Relaxed structures from a DFT study of gaseous Ir(CO)(PMe3); name: carbonyl(trimethylphosphine)iridium

They can include metastable forms and fragments. An ion may have rearranged or come apart. Learned potentials proposed many of the starting structures.

The neutral form of Ir(CO)(PMe3) (4 C, 9 H, 1 Ir, 1 O and 1 P atoms, doublet), relaxed in ωB97X-D3(BJ):
16
pbc="F F F"
Ir -1.865 1.083 -0.649
C -3.396 1.987 -1.247
O -4.328 2.541 -1.625
C 0.418 -1.576 -0.867
P 0.056 -0.036 0.035
C 1.603 0.908 -0.133
C 0.087 -0.566 1.776
H 1.343 -2.046 -0.5
H 0.521 -1.352 -1.938
H -0.422 -2.274 -0.743
H 2.471 0.316 0.198
H 1.737 1.199 -1.185
H 1.534 1.825 0.469
H -0.022 0.315 2.424
H -0.763 -1.237 1.965
H 1.026 -1.087 2.02

The cation of Ir(CO)(PMe3) (4 C, 9 H, 1 Ir, 1 O and 1 P atoms, charge +1, singlet), relaxed in ωB97X-D3(BJ):
16
pbc="F F F"
Ir -2.239 -0.558 -0.568
C -1.549 -0.709 -2.218
O -1.083 -0.801 -3.257
C 0.999 -1.292 -0.078
P -0.247 -0.02 0.17
C 0.412 1.5 -0.532
C -0.411 0.235 1.95
H 1.946 -0.978 0.387
H 1.163 -1.45 -1.154
H 0.663 -2.237 0.372
H 1.377 1.738 -0.057
H 0.565 1.375 -1.613
H -0.295 2.324 -0.366
H -1.12 1.05 2.157
H -0.752 -0.689 2.439
H 0.57 0.511 2.368

The anion of Ir(CO)(PMe3) (4 C, 9 H, 1 Ir, 1 O and 1 P atoms, charge -1, singlet), relaxed in ωB97X-D3(BJ):
16
pbc="F F F"
Ir -2.091 1.171 0.089
C -2.767 1.794 -1.472
O -2.921 2.057 -2.617
C -0.134 -1.427 -0.699
P -0.232 0.074 0.367
C 1.241 0.993 -0.255
C 0.574 -0.661 1.882
H 0.876 -1.874 -0.701
H -0.421 -1.141 -1.721
H -0.862 -2.169 -0.339
H 2.144 0.359 -0.293
H 1.007 1.377 -1.258
H 1.427 1.857 0.401
H 0.748 0.142 2.615
H -0.121 -1.386 2.335
H 1.533 -1.167 1.664
